Relaxed structures: P6/mmm HfB2(0001) on R-3 CaSnO3(0001)

3 cells of HfB2(0001) on 1 of CaSnO3(0001), with [01-10] along [1-210]; the film is strained by +1.4% and +1.4% in the plane and −0.3% along its normal. The learned potential PET-MAD placed the film on the substrate, for up to three pairs of terminations. DFT then relaxed up to 6 Å on each side of the interface, with the rest of the substrate held and the rest of the film rigid, and the same atoms of each slab alone.

The interface (24 B, 8 Ca, 12 Hf, 24 O and 8 Sn atoms), relaxed in r2SCAN+rVV10:
76
Lattice="5.5036 0 0 -2.7518 4.7662 0 0 0 46.08" pbc="T T F"
Ca -2.751 4.766 6.755
O 3.435 0.041 7.422
O 1.07 1.768 7.424
O 3.75 2.955 7.425
Sn 0.001 3.176 8.446
Sn 2.752 1.588 8.661
O -0.977 1.83 9.731
O 1.655 3.001 9.732
O -0.673 4.697 9.733
Ca -2.75 4.765 10.682
Ca 0 3.178 11.559
O 3.876 0.171 12.497
O 0.962 1.324 12.497
O 3.418 3.271 12.497
Sn 2.752 1.589 13.47
Sn 0 0 13.85
O 1.79 0.264 14.824
O 4.38 1.418 14.824
O 2.086 3.084 14.824
Ca 0 3.178 15.761
Ca 2.752 1.589 16.644
O 0.666 1.683 17.581
O -1.628 3.348 17.581
O 0.962 4.502 17.581
Sn 0 0 18.555
Sn 0 3.178 18.935
O -0.666 1.495 19.908
O 1.79 3.442 19.908
O -1.124 4.596 19.908
Ca 2.752 1.589 21.041
Ca 0 0 21.571
O 3.849 0.442 22.948
O 1.213 1.208 22.947
O 3.193 3.11 22.946
Sn 0.002 3.178 23.506
Sn 2.753 1.588 24.224
Ca 2.752 4.765 24.585
O 2.142 0.005 25.376
O 4.427 1.848 25.379
O 1.689 2.908 25.377
Hf -0.903 1.579 27.393
Hf 1.841 3.189 27.397
Hf -0.924 4.76 27.391
B 0.923 1.586 29.117
B 2.757 1.588 29.118
B -1.832 3.175 29.118
B 0.005 3.176 29.118
B -2.747 4.765 29.144
B 0.923 4.764 29.118
Hf -0.913 1.587 30.861
Hf 1.84 3.176 30.86
Hf -0.912 4.764 30.861
B 0.922 1.587 32.572
B 2.757 1.587 32.572
B -1.829 3.176 32.572
B 0.005 3.176 32.572
B -2.747 4.764 32.572
B 0.922 4.764 32.572
Hf -0.912 1.587 34.303
Hf 1.84 3.176 34.303
Hf -0.912 4.764 34.303
B 0.923 1.585 36.013
B 2.757 1.586 36.013
B -1.829 3.174 36.013
B 0.005 3.174 36.013
B -2.746 4.763 36.013
B 0.923 4.763 36.013
Hf -0.913 1.585 37.756
Hf 1.839 3.174 37.756
Hf -0.913 4.762 37.756
B 0.924 1.586 39.335
B 2.759 1.583 39.332
B -1.827 3.175 39.335
B 0.007 3.172 39.332
B -2.745 4.761 39.332
B 0.925 4.763 39.335

The strained slab of P6/mmm HfB2(0001) alone (24 B and 12 Hf atoms), relaxed in r2SCAN+rVV10:
36
Lattice="5.5036 0 0 -2.7518 4.7662 0 0 0 25.6" pbc="T T F"
Hf -0.908 1.586 6.872
Hf 1.843 3.175 6.872
Hf -0.909 4.764 6.872
B 0.927 1.587 8.531
B 2.76 1.585 8.531
B -1.825 3.176 8.531
B 0.008 3.174 8.531
B -2.743 4.763 8.531
B 0.927 4.765 8.531
Hf -0.908 1.586 10.262
Hf 1.843 3.175 10.262
Hf -0.908 4.764 10.262
B 0.926 1.586 11.98
B 2.761 1.586 11.98
B -1.826 3.175 11.98
B 0.009 3.175 11.98
B -2.743 4.764 11.98
B 0.926 4.764 11.98
Hf -0.908 1.586 13.712
Hf 1.843 3.175 13.712
Hf -0.908 4.764 13.712
B 0.927 1.585 15.421
B 2.761 1.585 15.422
B -1.825 3.173 15.421
B 0.009 3.174 15.422
B -2.742 4.763 15.422
B 0.927 4.762 15.421
Hf -0.909 1.584 17.165
Hf 1.843 3.173 17.165
Hf -0.909 4.762 17.165
B 0.928 1.585 18.744
B 2.763 1.583 18.741
B -1.823 3.174 18.744
B 0.011 3.171 18.741
B -2.741 4.76 18.741
B 0.928 4.763 18.744
